Relaxed structures: La2Ir3CoSi4

In La2Ir3CoSi4, one La atom in 6 was replaced by Zr or Ba. All runs used one cell of 30 atoms, in which the atoms and the lattice relaxed.

La2Ir3CoSi4 (P-4m2), relaxed in r2SCAN (our DFT code):
{"group": "P-4m2", "cell": {"a": 4.087, "c": 10.361}, "sites": [["Co", "1a", 0, 0, 0], ["Ir", "1b", 0.5, 0.5, 0], ["Ir", "1c", 0.5, 0.5, 0.5], ["Ir", "1d", 0, 0, 0.5], ["La", "2g", 0, 0.5, 0.7537], ["Si", "2g", 0, 0.5, 0.116], ["Si", "2g", 0, 0.5, 0.3787]]}

La2Ir3CoSi4 (started in P-4m2), relaxed in GAM (VASP):
{"group": "C222", "cell": {"a": 5.736, "b": 5.737, "c": 10.076}, "sites": [["Co", "2a", 0, 0, 0], ["Ir", "2b", 0, 0.5, 0], ["Ir", "2c", 0, 0.5, 0.5], ["Ir", "2d", 0, 0, 0.5], ["La", "4k", 0.25, 0.25, 0.7552], ["Si", "4k", 0.25, 0.25, 0.124], ["Si", "4k", 0.25, 0.25, 0.3706]]}

La2Ir3CoSi4 (P-4m2), relaxed in HSE06 (our DFT code):
{"group": "P-4m2", "cell": {"a": 4.071, "c": 10.304}, "sites": [["Co", "1a", 0, 0, 0], ["Ir", "1b", 0.5, 0.5, 0], ["Ir", "1c", 0.5, 0.5, 0.5], ["Ir", "1d", 0, 0, 0.5], ["La", "2g", 0, 0.5, 0.7538], ["Si", "2g", 0, 0.5, 0.1161], ["Si", "2g", 0, 0.5, 0.3782]]}

Zr substituting for La in La2Ir3CoSi4 (P-4m2), 1 in 6, relaxed in r2SCAN (our DFT code):
30
Lattice="4.066 4.0608 0 -8.1314 4.0602 0 0 0 10.2133" pbc="T T T"
Co -4.066 4.06 0.03
Ir -2.033 6.091 0.028
Co -0.008 0.036 0.052
Ir -1.991 2.019 0.059
Ir 1.991 2.041 0.059
Co 0.008 4.025 0.052
Si -1.995 4.042 1.27
Si -6.136 4.079 1.27
Si 2.033 4.061 1.3
La -4.063 2.037 2.512
Zr 0 2.03 2.509
La -4.068 6.084 2.512
Si -2.012 4.044 3.785
Si -6.119 4.077 3.785
Si 2.033 4.061 3.759
Ir -2.004 2.025 5.048
Ir 2.005 2.036 5.048
Ir -0.007 0.027 5.052
Ir 0.007 4.034 5.052
Ir -4.066 4.06 5.077
Ir -2.033 6.091 5.077
Si -4.082 6.104 6.3
Si 0.016 6.077 6.3
Si 0 2.03 6.352
La -6.095 4.056 7.697
La -2.037 4.065 7.697
La 2.033 4.061 7.695
Si 0 2.03 9.018
Si -4.044 2.022 9.082
Si -4.087 6.099 9.082

Zr substituting for La in La2Ir3CoSi4 (P-4m2), 1 in 6, relaxed in PBEsol (our DFT code) (doubtful: it relaxed to a cell whose proportions differ from the given one's by over 8%):
30
Lattice="4.0386 4.036 0 -8.0761 4.035 0 0 0 10.1202" pbc="T T T"
Co -0.008 0.034 0.044
Co -4.038 4.035 0.021
Co 0.008 4.002 0.044
Ir -2.019 6.053 0.017
Ir -1.978 2.009 0.05
Ir 1.978 2.027 0.05
Si -6.092 4.05 1.261
Si -1.983 4.021 1.261
Si 2.019 4.036 1.288
La -4.034 2.023 2.491
Zr 0 2.018 2.501
La -4.041 6.048 2.491
Si -6.074 4.048 3.736
Si -2.001 4.022 3.736
Si 2.019 4.036 3.714
Ir -0.006 0.025 5.013
Ir -1.992 2.014 5.01
Ir 1.993 2.022 5.01
Ir -4.038 4.035 5.04
Ir 0.006 4.01 5.013
Ir -2.019 6.053 5.041
Si 0 2.018 6.326
Si 0.017 6.04 6.284
Si -4.054 6.067 6.284
La -6.056 4.034 7.624
La -2.019 4.037 7.624
La 2.019 4.036 7.621
Si 0 2.018 8.911
Si -4.016 2.008 8.969
Si -4.06 6.063 8.969

Zr substituting for La in La2Ir3CoSi4 (P-4m2), 1 in 6, relaxed in GAM (VASP):
30
Lattice="4.0177 4.0184 0 -8.0346 4.0175 0 0 0 10.014" pbc="T T T"
Co -0.01 0.027 0.031
Ir -1.973 2 0.032
Ir 1.973 2.018 0.032
Co -4.017 4.018 0.023
Co 0.01 3.991 0.031
Ir -2.008 6.027 0.014
Si -6.068 4.039 1.284
Si -1.966 3.997 1.284
Si 2.009 4.018 1.301
La -4.009 2.01 2.451
Zr 0 2.009 2.465
La -4.025 6.026 2.451
Si 2.009 4.018 3.65
Si -6.048 4.036 3.664
Si -1.986 3.999 3.664
Ir -0.006 0.02 4.974
Ir -1.987 2.005 4.972
Ir 1.987 2.013 4.972
Ir -4.017 4.018 4.989
Ir 0.006 3.998 4.974
Ir -2.008 6.027 4.991
Si 0 2.009 6.31
Si -4.028 6.035 6.286
Si 0.011 6.019 6.286
La -6.03 4.022 7.561
La -2.004 4.014 7.561
La 2.009 4.018 7.558
Si -4.001 2.003 8.799
Si 0 2.009 8.76
Si -4.034 6.033 8.799

Zr substituting for La in La2Ir3CoSi4 (P-4m2), 1 in 6, relaxed in HSE06 (our DFT code):
30
Lattice="4.0494 4.0423 0 -8.1005 4.044 0 0 0 10.1758" pbc="T T T"
Co -0.007 0.032 0.047
Co -4.051 4.043 0.027
Co 0.006 4.011 0.047
Ir -2.026 6.065 0.026
Ir -1.987 2.011 0.059
Ir 1.987 2.032 0.059
Si -1.993 4.028 1.255
Si 2.024 4.043 1.284
Si -6.108 4.059 1.255
La -4.045 2.029 2.504
Zr 0 2.021 2.503
La -4.056 6.058 2.504
Si 2.024 4.043 3.75
Si -2.01 4.03 3.778
Si -6.091 4.057 3.778
Ir -0.006 0.025 5.036
Ir -1.999 2.016 5.028
Ir 1.998 2.027 5.028
Ir 0.005 4.018 5.036
Ir -4.051 4.043 5.066
Ir -2.026 6.065 5.061
Si 0 2.021 6.33
Si -4.066 6.078 6.289
Si 0.015 6.051 6.289
La -6.075 4.041 7.667
La -2.026 4.046 7.667
La 2.024 4.043 7.665
Si -4.031 2.015 9.041
Si 0 2.021 8.99
Si -4.07 6.072 9.041

Ba substituting for La in La2Ir3CoSi4 (P-4m2), 1 in 6, relaxed in r2SCAN (our DFT code):
30
Lattice="4.0902 4.0927 0 -8.1838 4.096 0 0 0 10.5232" pbc="T T T"
Si 2.045 4.093 1.077
Si -6.113 4.084 1.168
Si -2.072 4.106 1.168
Ba -0.001 2.047 2.593
La 0.009 6.13 2.597
La -4.104 6.153 2.597
Si -6.125 4.083 4.037
Si -2.06 4.107 4.037
Si 2.045 4.093 4.116
Ir -2.054 2.061 5.323
Ir -4.092 4.095 5.289
Ir -0.015 4.102 5.32
Ir -6.131 6.128 5.323
Ir -2.047 6.141 5.289
Ir -4.08 8.181 5.32
Si -0.001 2.047 6.561
Si -4.101 2.056 6.553
Si -4.084 6.134 6.553
La -6.126 4.085 7.934
La -2.059 4.105 7.934
La 2.045 4.093 7.93
Si -0.001 2.047 9.279
Si -4.082 6.139 9.287
Si -0.013 6.144 9.287
Ir -2.059 2.067 10.465
Co -4.092 4.095 10.489
Co -0.017 4.105 10.464
Ir -6.126 6.123 10.465
Ir -2.047 6.141 10.5
Co -4.078 8.177 10.464

Ba substituting for La in La2Ir3CoSi4 (P-4m2), 1 in 6, relaxed in PBEsol (our DFT code) (doubtful: it relaxed to a cell whose proportions differ from the given one's by over 8%):
30
Lattice="4.067 4.068 0 -8.1362 4.0702 0 0 0 10.344" pbc="T T T"
Si 2.033 4.068 1.114
Si -6.079 4.059 1.19
Si -2.058 4.08 1.19
Ba 0 2.034 2.546
La -4.074 6.111 2.555
La 0.004 6.096 2.555
Si -6.091 4.06 3.92
Si -2.045 4.079 3.92
Si 2.033 4.068 3.982
Ir -2.042 2.047 5.218
Ir -4.068 4.069 5.191
Ir -0.012 4.077 5.217
Ir -6.095 6.092 5.218
Ir -2.035 6.103 5.191
Ir -4.057 8.13 5.217
Si -4.076 2.042 6.47
Si 0 2.034 6.473
Si -4.061 6.097 6.47
La -6.093 4.061 7.796
La -2.044 4.078 7.796
La 2.033 4.068 7.795
Si 0 2.034 9.107
Si -4.058 6.101 9.109
Si -0.012 6.106 9.109
Ir -2.048 2.053 10.3
Co -4.068 4.069 10.32
Co -0.016 4.081 10.298
Ir -6.089 6.086 10.3
Ir -2.035 6.103 10.329
Co -4.054 8.125 10.298

Ba substituting for La in La2Ir3CoSi4 (P-4m2), 1 in 6, relaxed in GAM (VASP):
30
Lattice="4.0729 4.0748 0 -8.1483 4.0774 0 0 0 10.1428" pbc="T T T"
Si -6.087 4.064 1.225
Si -2.063 4.089 1.225
Si 2.036 4.075 1.17
Ba 0 2.038 2.476
La -4.089 2.054 2.481
La -4.06 6.099 2.481
Si -6.098 4.064 3.796
Si -2.051 4.089 3.796
Si 2.036 4.075 3.84
Ir -2.047 2.047 5.106
Ir -4.075 4.077 5.093
Ir -0.01 4.086 5.106
Ir -6.102 6.106 5.106
Ir -2.038 6.114 5.092
Ir -4.066 8.142 5.106
Si -4.078 2.043 6.395
Si 0 2.038 6.39
Si -4.071 6.11 6.395
La -6.103 4.068 7.663
La -2.046 4.085 7.663
La 2.036 4.075 7.664
Si 0 2.038 8.877
Si -4.069 6.112 8.871
Si -0.008 6.116 8.871
Ir -2.053 2.052 10.113
Co -4.075 4.077 10.12
Co -0.013 4.09 10.106
Ir -6.096 6.101 10.113
Ir -2.038 6.114 10.125
Co -4.063 8.138 10.106

Ba substituting for La in La2Ir3CoSi4 (P-4m2), 1 in 6, relaxed in HSE06 (our DFT code):
30
Lattice="4.0778 4.0775 0 -8.1584 4.0802 0 0 0 10.4323" pbc="T T T"
Si 2.038 4.078 1.101
Si -6.099 4.072 1.164
Si -2.061 4.087 1.164
La -4.075 2.038 2.569
Ba 0 2.039 2.568
La -4.085 6.12 2.569
Si -6.108 4.07 3.991
Si -2.051 4.089 3.991
Si 2.038 4.078 4.05
Ir -4.08 4.079 5.239
Ir -2.041 6.118 5.241
Ir -2.049 2.05 5.269
Ir -0.012 4.088 5.263
Ir -6.11 6.108 5.269
Ir -4.07 8.148 5.263
Si -4.089 2.047 6.501
Si 0 2.039 6.497
Si -4.071 6.111 6.501
La -6.108 4.073 7.869
La -2.051 4.085 7.869
La 2.038 4.078 7.863
Si 0 2.039 9.211
Si -4.07 6.117 9.205
Si -0.012 6.119 9.205
Ir -2.056 2.052 10.382
Co -4.08 4.079 10.403
Co -0.012 4.09 10.385
Ir -6.104 6.107 10.382
Ir -2.041 6.118 10.411
Co -4.069 8.146 10.385
